Relaxed crystal structures

ThMg3 (P63/mmc), relaxed in r2SCAN:
{"group": "P6_3/mmc", "cell": {"a": 6.774, "c": 5.2}, "sites": [["Th", "2c", "1/3", "2/3", 0.25], ["Mg", "6h", 0.8406, 0.6812, 0.25]]}
